Relaxed structures from a DFT study of interstitial H near the interface of amorphous HfO2 on amorphous InGaZn4O7

They can include metastable forms and reference structures, such as a clean host or a free molecule. Learned potentials proposed many of the starting structures, and made any amorphous part.

A periodic cell (Ga11HHf40In11O157Zn44, charge -1), relaxed in r2SCAN:
264
Lattice="11 0 0 0 11 0 0 0 26.5684" pbc="T T T"
O 4.376 8.605 0.107
O 10.924 7.11 0.55
O 2.938 6.452 0.654
In 1.472 2.518 0.863
O 6.74 8.969 0.936
O 9.697 9.49 0.876
Zn 7.322 7.114 1.139
Zn 0.114 10.8 1.077
O 6.163 5.551 1.304
O 1.881 9.981 1.267
Zn 5.878 1.797 1.465
O 1.263 4.478 1.471
Zn 2.869 8.364 1.466
O 5.164 10.981 1.514
In 7.972 10.499 1.618
O 10.841 1.575 2.015
Zn 4.416 5.987 1.986
Zn 3.308 0.05 2.123
Zn 10.145 7.912 2.196
O 7.776 1.449 2.294
O 2.616 1.84 2.473
O 5.352 3.273 2.552
Zn 5.521 9.135 2.566
O 8.881 4.129 2.653
Zn 6.903 4.362 2.702
Ga 9.276 2.365 2.778
O 8.399 7.256 2.784
O 4.214 7.785 2.853
Zn 1.442 5.169 3.228
O 3.428 5.403 3.597
O 0.091 6.514 3.623
O 7.038 9.958 3.591
Zn 0.963 1.834 3.723
In 3.719 3.207 3.764
O 10.263 9.175 3.885
O 3.987 10.545 3.963
In 9.026 5.707 4.122
Zn 5.775 0.252 4.383
O 1.689 3.522 4.421
O 9.941 1.871 4.505
O 2.181 8.346 4.521
Zn 8.21 8.717 4.512
O 7.075 4.873 4.614
Ga 3.589 7.008 4.625
Zn 10.147 10.935 4.717
Ga 0.397 7.952 4.753
O 5.027 2.052 5.024
O 1.269 0.284 5.072
Ga 2.74 10.013 5.149
Zn 6.379 3.35 5.492
O 8.279 7.187 5.672
O 5.066 7.372 5.66
O 10.057 4.953 5.85
Zn 1.051 4.681 5.913
Zn 9.567 3.06 6.109
Zn 6.527 6.129 6.105
O 8.892 10.335 6.079
O 2.411 6.086 6.223
O 6.002 10.835 6.375
Ga 1.19 1.337 6.631
O 0.112 7.919 6.563
O 7.777 2.39 6.721
Zn 5.378 8.965 6.702
Zn 4.682 1.312 6.777
Ga 7.7 0.474 6.906
O 0.467 2.984 6.918
O 5.363 4.481 6.895
O 3.292 9.454 6.859
In 9.483 6.551 7.322
O 2.857 1.097 7.388
Zn 10.218 9.544 7.358
Zn 3.705 5.256 7.472
Zn 2.002 7.651 7.529
O 0.098 0.287 7.695
O 7.666 5.482 7.955
O 6.371 8.308 8.3
In 6.628 3.596 8.412
Ga 2.679 10.438 8.443
O 5.221 1.992 8.537
O 7.723 0.241 8.726
Zn 0.653 3.865 8.709
O 10.725 5.566 8.739
O 3.484 6.87 8.82
O 9.44 8.369 8.751
O 1.478 9.071 8.841
O 2.616 4.115 8.888
Zn 3.333 2.334 9.231
Ga 0.25 0.91 9.432
Zn 4.652 8.326 9.36
Zn 5.784 0.467 9.559
In 6.739 6.404 9.572
O 4.209 10.217 9.579
O 2.058 0.758 9.832
O 10.676 2.581 9.81
In 7.736 9.299 9.76
O 5.338 4.873 10.097
In 10.969 8.914 10.307
Zn 8.273 1.321 10.415
O 7.363 3.081 10.446
In 3.283 5.5 10.435
O 10.133 10.864 10.401
Ga 10.29 5.889 10.467
O 6.052 7.967 10.801
O 8.434 6.104 10.885
O 4.035 2.088 11.127
O 0.532 7.084 11.13
O 6.921 10.934 11.07
Zn 5.56 3.334 11.381
O 8.948 8.851 11.504
In 3.343 10.933 11.498
Zn 8.405 4.248 11.631
O 10.397 4.529 11.743
Zn 10.723 2.597 11.759
O 1.603 9.762 11.956
O 2.247 4.62 12.092
O 3.72 6.829 12.167
Zn 2.074 7.914 12.196
Zn 9.432 10.597 12.247
O 9.073 1.559 12.313
Zn 2.609 2.699 12.307
Zn 8.326 7.361 12.522
Ga 5.196 7.9 12.466
O 4.727 9.676 12.605
Zn 6.428 10.686 12.899
O 0.975 1.806 12.981
Zn 0.559 5.441 13.057
O 5.156 3.965 13.276
O 6.55 7.045 13.413
O 3.631 0.794 13.499
O 8.184 4.084 13.589
Zn 3.474 5.107 13.618
O 6.529 1.545 13.73
Zn 1.073 10.837 13.684
O 1.39 7.096 13.822
Ga 8.249 2.241 13.854
Zn 6.513 5.116 13.917
O 9.525 6.667 13.912
O 10.207 9.964 13.911
O 2.931 3.162 14.341
Zn 10.746 8.112 14.348
O 7.156 9.578 14.332
Hf 4.736 2.102 14.509
Zn 4.075 10.157 14.6
O 10.931 4.271 14.66
O 4.5 8.188 14.846
O 2.161 9.684 14.924
Hf 1.121 2.675 14.979
O 9.292 1.558 15.218
Hf 9.268 5.234 15.333
Hf 8.755 10.325 15.399
O 3.124 5.707 15.497
Hf 2.56 7.678 15.461
Hf 6.51 7.862 15.518
O 0.979 0.842 15.609
O 7.217 5.895 15.615
O 4.783 0.718 16.037
O 8.46 8.35 16.148
O 5.021 3.513 16.183
O 0.632 7.915 16.201
O 8.152 3.794 16.286
O 7.529 0.467 16.559
O 10.245 9.991 16.664
O 1.8 3.311 16.816
H 5.132 2.867 16.901
Hf 1.302 10.262 16.88
O 5.885 9.096 17.047
O 9.765 6.016 17.12
O 5.374 6.546 17.074
Hf 3.277 4.684 17.246
O 2.888 8.777 17.231
Hf 8.695 2.09 17.255
Hf 6.645 4.843 17.459
Hf 10.085 8.012 17.5
Hf 5.845 0.065 17.674
O 1.927 0.689 18.101
O 10.229 3.524 18.094
Hf 4.477 7.96 18.204
O 10.139 1.039 18.302
O 7.203 2.906 18.364
O 2.921 6.282 18.381
Hf 0.882 2.293 18.522
O 4.865 4.294 18.505
O 0.337 9.357 18.683
O 7.691 5.87 18.791
O 8.732 8.683 18.941
O 7.485 0.335 19.019
O 4.718 9.895 18.994
O 5.044 1.515 19.186
O 2.296 3.84 19.204
Hf 9.601 5.137 19.208
O 0.199 6.761 19.279
Hf 9.34 10.62 19.593
O 5.612 7.437 19.857
Hf 4.17 3.248 20.117
Hf 1.782 5.681 20.157
Hf 7.206 2.026 20.349
Hf 7.651 7.715 20.338
O 8.644 3.669 20.405
Hf 1.074 8.838 20.432
O 0.627 2.01 20.525
Hf 4.344 0.003 20.574
O 2.384 10.357 20.615
O 2.696 7.574 20.702
O 10.943 4.665 20.762
O 8.979 1.153 20.855
O 8.959 6.421 20.98
O 5.877 3.447 21.115
O 10.859 10.378 21.08
O 3.334 1.702 21.218
O 3.52 4.97 21.228
O 8.334 9.542 21.298
O 6.146 0.547 21.43
Hf 10.012 2.769 21.586
Hf 4.674 7.399 21.701
Hf 1.571 0.764 21.903
O 4.693 9.47 21.903
O 10.953 7.989 22.056
O 6.689 8.016 22.185
O 1.373 5.913 22.347
Hf 10.168 5.926 22.541
O 5.742 5.898 22.618
O 7.815 2.551 22.668
Hf 6.578 10.069 22.735
O 1.671 3.176 22.924
Hf 9.891 9.88 22.886
O 10.805 1.162 22.967
Hf 6.516 4.084 23.003
O 1.587 9.727 23.046
O 10.265 3.962 23.222
Hf 2.882 4.613 23.166
O 3.569 7.312 23.393
O 8.247 5.494 23.48
Hf 1.539 7.707 23.467
O 4.593 3.481 23.631
O 8.277 10.901 23.565
O 2.345 0.967 23.835
O 8.848 8.255 23.773
Hf 7.09 7.1 24.119
O 5.72 0.605 24.22
Hf 0.499 2.451 24.529
O 10.935 6.733 24.474
O 6.079 8.918 24.512
Hf 7.726 1.504 24.68
O 2.423 5.665 24.846
O 10.745 9.707 24.783
Hf 4.053 1.875 24.869
Zn 9.113 4.142 24.931
O 7.162 3.577 24.988
O 9.515 2.099 25.128
Hf 1.831 10.411 25.096
O 5.584 6.099 25.235
O 2.103 8.376 25.301
Hf 3.887 7.13 25.491
O 2.383 2.933 25.572
O 10.962 4.114 25.738
Hf 9.832 8.114 25.671
O 3.673 0.03 25.777
O 8.158 7.037 25.922
O 0.791 0.907 26.06
Hf 5.558 10.174 26.096
O 7.298 0.359 26.311
Zn 5.898 4.392 26.298
O 5.108 2.586 26.377
Hf 1.075 5.646 26.419

A periodic cell (Ga11HHf40In11O157Zn44, charge +1), relaxed in HSE06:
264
Lattice="11 0 0 0 11 0 0 0 26.5684" pbc="T T T"
O 4.41 8.616 0.059
O 10.951 7.124 0.549
O 2.959 6.476 0.612
In 1.494 2.537 0.842
O 6.78 8.98 0.889
O 9.717 9.506 0.899
Zn 0.144 10.817 1.044
Zn 7.337 7.112 1.102
O 6.166 5.553 1.305
Zn 2.866 8.394 1.341
Zn 5.887 1.81 1.428
O 1.881 9.999 1.377
O 1.308 4.496 1.457
O 5.167 10.989 1.489
In 7.983 10.524 1.556
Zn 4.405 6.013 1.934
O 10.871 1.606 2.01
Zn 3.322 0.08 2.14
Zn 10.17 7.922 2.193
O 7.811 1.448 2.263
O 2.625 1.879 2.472
Zn 5.548 9.189 2.466
O 5.375 3.251 2.588
O 8.883 4.127 2.687
Zn 6.905 4.376 2.7
Ga 9.299 2.368 2.751
O 8.424 7.242 2.783
O 4.239 7.843 2.785
Zn 1.469 5.188 3.216
O 3.449 5.471 3.616
O 7.053 9.966 3.564
Zn 0.979 1.859 3.719
In 3.725 3.23 3.744
O 0.104 6.506 3.671
O 10.27 9.164 3.934
O 3.979 10.567 3.99
In 9.029 5.698 4.128
Zn 5.771 0.223 4.398
O 1.722 3.546 4.433
Zn 8.201 8.651 4.4
O 9.95 1.874 4.488
Ga 3.692 7.146 4.481
O 7.071 4.877 4.623
O 2.201 8.344 4.615
Zn 10.127 10.939 4.72
Ga 0.408 7.939 4.794
O 4.995 2.08 5.045
O 1.28 0.315 5.1
Ga 2.739 10.044 5.178
Zn 6.342 3.372 5.501
O 8.256 7.189 5.672
O 5.051 7.423 5.664
Zn 1.002 4.651 5.938
O 10.006 4.941 5.863
Zn 9.541 3.043 6.091
Zn 6.5 6.152 6.071
O 8.905 10.449 6.134
O 2.262 6.02 6.425
O 6.012 10.863 6.384
O 0.043 7.925 6.585
Ga 1.181 1.331 6.667
Zn 4.658 1.303 6.779
O 7.75 2.427 6.754
Zn 5.351 8.998 6.765
O 0.422 2.957 6.94
O 5.356 4.534 6.908
O 3.337 9.575 6.883
Ga 7.674 0.518 6.961
In 9.444 6.549 7.32
O 2.844 1.16 7.439
Zn 10.155 9.555 7.363
Zn 3.679 5.265 7.503
Zn 1.895 7.545 7.643
O 0.164 0.235 7.745
O 7.636 5.518 8.013
In 6.588 3.657 8.425
O 6.336 8.34 8.368
O 5.248 2.026 8.509
Ga 2.662 10.441 8.474
Zn 0.632 3.876 8.73
O 10.68 5.575 8.74
O 7.694 0.253 8.771
O 9.384 8.387 8.767
O 2.596 4.121 8.944
O 3.506 6.872 8.9
O 1.496 9.035 8.87
Zn 3.318 2.334 9.215
Ga 0.26 0.9 9.464
Zn 4.626 8.35 9.469
Zn 5.747 0.537 9.621
In 6.732 6.456 9.616
O 4.202 10.246 9.608
O 10.681 2.564 9.825
In 7.694 9.338 9.812
O 2.053 0.738 9.857
O 5.362 4.888 10.06
In 10.931 8.924 10.282
Zn 8.271 1.348 10.447
O 7.37 3.106 10.414
O 10.131 10.86 10.417
In 3.313 5.487 10.468
Ga 10.266 5.913 10.47
O 8.421 6.11 10.89
O 6.059 7.982 10.868
O 6.904 0 11.12
O 4.074 2.075 11.052
O 0.495 7.123 11.1
Zn 5.564 3.34 11.353
O 8.914 8.866 11.504
In 3.348 10.966 11.534
Zn 8.418 4.256 11.632
O 10.414 4.536 11.709
Zn 10.76 2.607 11.78
O 1.622 9.789 11.954
O 2.296 4.591 12.086
O 3.718 6.877 12.119
Zn 2.053 7.931 12.176
O 9.078 1.573 12.347
Zn 9.416 10.6 12.255
Zn 2.735 2.662 12.39
Zn 8.3 7.37 12.545
Ga 5.171 7.937 12.574
O 4.724 9.726 12.605
O 1.02 1.807 12.976
Zn 6.387 10.764 12.957
Zn 0.548 5.425 13.071
O 5.152 3.958 13.194
O 6.544 7.034 13.442
O 3.752 0.937 13.464
O 8.162 4.082 13.557
Zn 3.466 5.12 13.625
Zn 1.084 10.837 13.682
O 1.409 7.086 13.793
Ga 8.315 2.275 13.92
O 9.553 6.627 13.868
O 10.224 9.921 13.896
O 6.593 1.548 14.013
Zn 6.474 5.088 13.974
Zn 10.763 8.052 14.35
O 7.197 9.607 14.32
O 2.92 3.202 14.396
O 10.897 4.219 14.618
Zn 4.069 10.26 14.608
Hf 4.758 2.272 14.693
O 4.53 8.216 14.761
O 2.19 9.711 14.9
Hf 1.111 2.661 14.986
O 9.317 1.484 15.261
Hf 9.252 5.224 15.326
Hf 2.597 7.712 15.432
Hf 8.847 10.256 15.365
H 6.949 0.87 15.504
O 3.109 5.752 15.457
O 0.977 0.823 15.601
O 7.253 5.886 15.614
Hf 6.519 7.858 15.553
O 4.721 0.712 16.056
O 5.068 3.775 16.069
O 8.505 8.325 16.105
O 8.168 3.719 16.22
O 0.653 7.96 16.169
O 7.351 0.546 16.352
O 10.238 9.982 16.717
O 1.806 3.3 16.801
Hf 1.322 10.261 16.886
O 5.396 6.597 17.025
O 5.89 9.126 17.047
Hf 3.358 4.631 17.144
O 9.802 5.986 17.086
O 2.916 8.782 17.19
Hf 8.74 2.091 17.317
Hf 6.591 4.744 17.38
Hf 10.146 7.964 17.518
Hf 5.753 0.086 17.705
O 1.966 0.687 18.091
O 10.209 3.48 18.068
Hf 4.471 7.928 18.198
O 10.212 1.017 18.287
O 2.968 6.25 18.322
O 7.25 2.955 18.364
Hf 0.915 2.289 18.506
O 4.878 4.301 18.507
O 7.693 5.868 18.736
O 0.398 9.323 18.683
O 7.592 0.417 18.772
O 8.762 8.681 18.901
O 4.688 9.903 18.994
O 5.106 1.503 19.213
O 2.313 3.826 19.18
Hf 9.565 5.122 19.183
O 0.195 6.725 19.205
Hf 9.377 10.604 19.557
O 5.623 7.442 19.837
Hf 4.177 3.271 20.094
Hf 1.807 5.685 20.073
Hf 7.205 2.041 20.31
Hf 7.666 7.681 20.266
O 8.64 3.669 20.405
O 0.63 2.024 20.511
Hf 1.121 8.864 20.451
Hf 4.37 0.007 20.596
O 2.727 7.572 20.632
O 2.41 10.375 20.64
O 10.938 4.67 20.738
O 8.97 1.15 20.784
O 8.982 6.409 20.928
O 5.889 3.439 21.104
O 10.868 10.391 21.052
O 3.357 1.709 21.193
O 3.52 4.966 21.197
O 8.353 9.537 21.249
O 6.218 0.503 21.364
Hf 10.003 2.754 21.568
Hf 4.702 7.407 21.683
Hf 1.583 0.805 21.878
O 4.737 9.467 21.899
O 10.965 7.98 22.038
O 6.731 7.985 22.137
O 1.387 5.924 22.311
Hf 10.2 5.901 22.468
O 7.832 2.543 22.645
O 5.735 5.902 22.626
Hf 6.653 10.029 22.675
O 1.687 3.173 22.913
Hf 9.935 9.876 22.872
O 10.821 1.166 22.953
Hf 6.527 4.088 22.971
O 1.538 9.724 23.016
Hf 2.887 4.62 23.129
O 10.283 3.954 23.2
O 8.265 5.499 23.431
O 3.565 7.334 23.355
Hf 1.532 7.692 23.464
O 8.31 10.901 23.531
O 4.596 3.496 23.615
O 2.386 0.966 23.794
O 8.857 8.284 23.773
Hf 7.125 7.098 24.093
O 5.735 0.629 24.207
Hf 0.499 2.473 24.514
O 10.948 6.737 24.472
O 6.106 8.922 24.465
Hf 7.745 1.509 24.627
O 2.432 5.694 24.811
O 10.76 9.713 24.787
Hf 4.067 1.889 24.851
O 7.167 3.579 24.949
Zn 9.12 4.154 24.895
Hf 1.839 10.433 25.029
O 9.523 2.118 25.114
O 5.61 6.126 25.231
O 2.131 8.409 25.277
Hf 3.912 7.149 25.434
O 2.384 2.938 25.556
O 3.679 0.037 25.75
O 10.972 4.128 25.732
Hf 9.851 8.115 25.655
O 8.192 7.017 25.903
O 0.82 0.915 26.044
Hf 5.575 10.193 26.03
O 7.297 0.381 26.281
Zn 5.909 4.41 26.255
O 5.099 2.619 26.374
Hf 1.087 5.655 26.389

A periodic cell (Ga11HHf40In11O157Zn44, charge +1), relaxed in HSE06:
264
Lattice="11 0 0 0 11 0 0 0 26.5684" pbc="T T T"
O 4.413 8.62 0.067
O 2.965 6.479 0.609
O 10.957 7.128 0.55
In 1.498 2.539 0.842
O 6.786 8.983 0.888
O 9.723 9.51 0.892
Zn 0.156 10.815 1.039
Zn 7.341 7.114 1.1
O 6.169 5.557 1.308
Zn 2.865 8.394 1.341
Zn 5.893 1.81 1.428
O 1.877 9.994 1.419
O 1.318 4.499 1.456
O 5.17 10.991 1.496
In 7.988 10.527 1.554
Zn 4.406 6.016 1.932
O 10.874 1.608 2.005
Zn 3.326 0.08 2.147
Zn 10.173 7.925 2.19
O 7.814 1.448 2.268
O 2.627 1.88 2.471
Zn 5.552 9.188 2.463
O 5.38 3.25 2.591
Ga 9.303 2.369 2.748
O 8.886 4.127 2.685
Zn 6.907 4.377 2.698
O 8.427 7.243 2.782
O 4.244 7.843 2.788
Zn 1.471 5.188 3.215
O 3.451 5.471 3.617
O 7.056 9.966 3.563
Zn 0.982 1.856 3.715
In 3.725 3.231 3.741
O 0.105 6.503 3.672
O 10.269 9.162 3.934
O 3.981 10.566 3.996
In 9.031 5.698 4.125
Zn 5.774 0.221 4.396
O 1.722 3.544 4.432
Zn 8.201 8.648 4.396
O 9.951 1.872 4.485
Ga 3.694 7.148 4.479
O 7.073 4.876 4.622
O 2.201 8.341 4.617
Zn 10.123 10.937 4.717
Ga 0.408 7.936 4.793
O 4.994 2.078 5.042
O 1.277 0.312 5.098
Ga 2.736 10.041 5.176
Zn 6.339 3.37 5.495
O 8.252 7.188 5.672
O 5.047 7.421 5.67
Zn 0.997 4.648 5.934
O 10.001 4.939 5.862
Zn 9.536 3.04 6.084
Zn 6.497 6.15 6.067
O 8.902 10.449 6.135
O 2.254 6.016 6.428
O 6.01 10.861 6.384
O 0.037 7.92 6.583
Ga 1.175 1.328 6.663
Zn 4.65 1.298 6.771
O 7.747 2.424 6.753
Zn 5.346 8.998 6.766
O 0.414 2.953 6.936
O 5.353 4.534 6.904
O 3.334 9.577 6.882
Ga 7.671 0.516 6.961
In 9.438 6.545 7.317
O 2.836 1.16 7.438
Zn 10.154 9.549 7.36
Zn 3.675 5.264 7.497
Zn 1.882 7.534 7.647
O 0.158 0.231 7.741
O 7.63 5.516 8.016
In 6.586 3.652 8.417
O 6.33 8.341 8.374
O 5.241 2.027 8.499
Ga 2.65 10.435 8.469
Zn 0.621 3.875 8.721
O 10.678 5.577 8.735
O 7.685 0.249 8.773
O 9.385 8.388 8.771
O 2.585 4.116 8.932
O 3.498 6.865 8.904
O 1.486 9.03 8.867
Zn 3.304 2.328 9.201
Ga 0.247 0.896 9.458
Zn 4.615 8.345 9.473
Zn 5.733 0.535 9.605
In 6.719 6.451 9.618
O 4.193 10.243 9.603
O 10.669 2.561 9.816
In 7.693 9.334 9.802
O 2.037 0.727 9.854
O 5.352 4.88 10.066
In 10.93 8.932 10.29
O 7.36 3.095 10.406
O 10.114 10.866 10.422
Zn 8.272 1.342 10.45
In 3.298 5.469 10.464
Ga 10.258 5.915 10.463
O 8.415 6.113 10.884
O 6.036 7.967 10.875
O 4.051 2.07 11.034
O 6.881 0.015 11.115
O 0.478 7.125 11.104
Zn 5.544 3.322 11.335
O 8.886 8.879 11.51
In 3.335 10.953 11.524
Zn 8.407 4.253 11.612
O 10.405 4.533 11.698
Zn 10.766 2.609 11.766
O 1.605 9.774 11.944
O 2.283 4.562 12.079
O 3.693 6.833 12.131
Zn 2.039 7.918 12.186
Zn 9.426 10.602 12.277
O 9.072 1.581 12.356
Zn 2.713 2.637 12.387
Zn 8.295 7.366 12.545
Ga 5.144 7.886 12.583
O 4.688 9.677 12.587
Zn 6.4 10.61 12.898
O 1.003 1.785 12.973
Zn 0.509 5.431 13.079
O 5.155 3.88 13.209
O 3.816 0.927 13.431
O 6.537 6.996 13.429
O 8.148 4.092 13.536
Zn 3.418 5.092 13.624
Zn 1.067 10.802 13.693
O 1.397 7.073 13.8
O 9.549 6.637 13.871
O 10.208 9.931 13.917
Ga 8.441 2.329 13.957
Zn 6.455 5.059 13.975
O 6.694 1.524 14.164
O 7.194 9.582 14.306
O 2.861 3.159 14.404
Zn 10.757 8.064 14.37
O 10.863 4.224 14.601
Zn 4.075 10.247 14.597
Hf 4.688 2.295 14.713
O 4.539 8.184 14.743
O 2.21 9.668 14.872
H 6.875 1.048 15.044
Hf 1.021 2.617 14.998
O 9.493 1.596 15.268
Hf 9.242 5.239 15.337
Hf 2.599 7.687 15.437
Hf 8.815 10.242 15.428
O 3.102 5.724 15.45
Hf 6.513 7.836 15.542
O 1.046 0.769 15.583
O 7.24 5.871 15.608
O 4.76 0.711 16.025
O 5.034 3.778 16.076
O 8.507 8.315 16.111
O 8.159 3.715 16.209
O 0.669 7.931 16.182
O 7.498 0.531 16.384
O 10.273 9.962 16.718
O 1.769 3.284 16.786
Hf 1.349 10.24 16.896
O 5.409 6.617 17.021
O 5.914 9.137 17.014
O 9.795 5.988 17.09
Hf 3.328 4.62 17.156
O 2.941 8.786 17.179
Hf 8.731 2.07 17.302
Hf 6.591 4.742 17.39
Hf 10.168 7.958 17.539
Hf 5.848 0.101 17.653
O 1.959 0.685 18.094
O 10.218 3.486 18.083
Hf 4.5 7.956 18.19
O 10.207 1.014 18.294
O 2.96 6.259 18.306
O 7.258 2.96 18.366
Hf 0.91 2.289 18.511
O 4.874 4.318 18.501
O 7.692 5.861 18.735
O 0.433 9.303 18.694
O 7.591 0.426 18.852
O 8.774 8.691 18.909
O 4.749 9.924 18.961
O 5.124 1.52 19.196
O 2.321 3.831 19.157
Hf 9.567 5.114 19.183
O 0.187 6.707 19.194
Hf 9.379 10.617 19.577
O 5.633 7.449 19.835
Hf 4.194 3.272 20.086
Hf 1.813 5.69 20.062
Hf 7.219 2.047 20.325
Hf 7.674 7.692 20.274
O 8.647 3.671 20.422
O 0.643 2.032 20.518
Hf 1.144 8.882 20.472
Hf 4.393 0.022 20.559
O 2.736 7.573 20.625
O 2.432 10.39 20.624
O 10.944 4.675 20.746
O 8.987 1.156 20.819
O 8.985 6.416 20.931
O 5.895 3.453 21.105
O 10.882 10.402 21.059
O 3.369 1.717 21.179
O 3.515 4.963 21.19
O 8.36 9.544 21.261
O 6.212 0.524 21.383
Hf 10.021 2.762 21.575
Hf 4.706 7.418 21.679
Hf 1.604 0.813 21.876
O 4.745 9.476 21.875
O 10.969 7.989 22.046
O 6.734 7.996 22.141
O 1.392 5.933 22.311
Hf 10.206 5.906 22.466
O 5.735 5.912 22.625
O 7.825 2.548 22.659
Hf 6.641 10.043 22.684
O 1.69 3.177 22.914
Hf 9.928 9.888 22.869
O 10.839 1.167 22.962
Hf 6.529 4.098 22.975
O 1.575 9.722 22.999
Hf 2.891 4.626 23.122
O 10.287 3.96 23.21
O 8.267 5.506 23.43
O 3.57 7.346 23.353
Hf 1.533 7.695 23.47
O 8.307 10.907 23.54
O 4.599 3.504 23.62
O 2.41 0.971 23.786
O 8.857 8.293 23.78
Hf 7.128 7.105 24.092
O 5.735 0.629 24.214
Hf 0.502 2.479 24.517
O 10.951 6.736 24.477
O 6.095 8.924 24.467
Hf 7.747 1.52 24.631
O 2.437 5.703 24.807
O 10.779 9.706 24.77
Hf 4.073 1.894 24.853
Zn 9.123 4.163 24.901
O 7.173 3.59 24.956
Hf 1.85 10.438 25.01
O 9.527 2.121 25.118
O 5.615 6.131 25.232
O 2.139 8.418 25.281
Hf 3.919 7.158 25.431
O 2.386 2.941 25.557
O 10.975 4.13 25.74
Hf 9.856 8.119 25.654
O 3.679 0.042 25.759
O 8.198 7.019 25.903
O 0.829 0.911 26.039
Hf 5.575 10.198 26.035
O 7.295 0.39 26.287
Zn 5.912 4.416 26.257
O 5.104 2.624 26.378
Hf 1.093 5.659 26.387
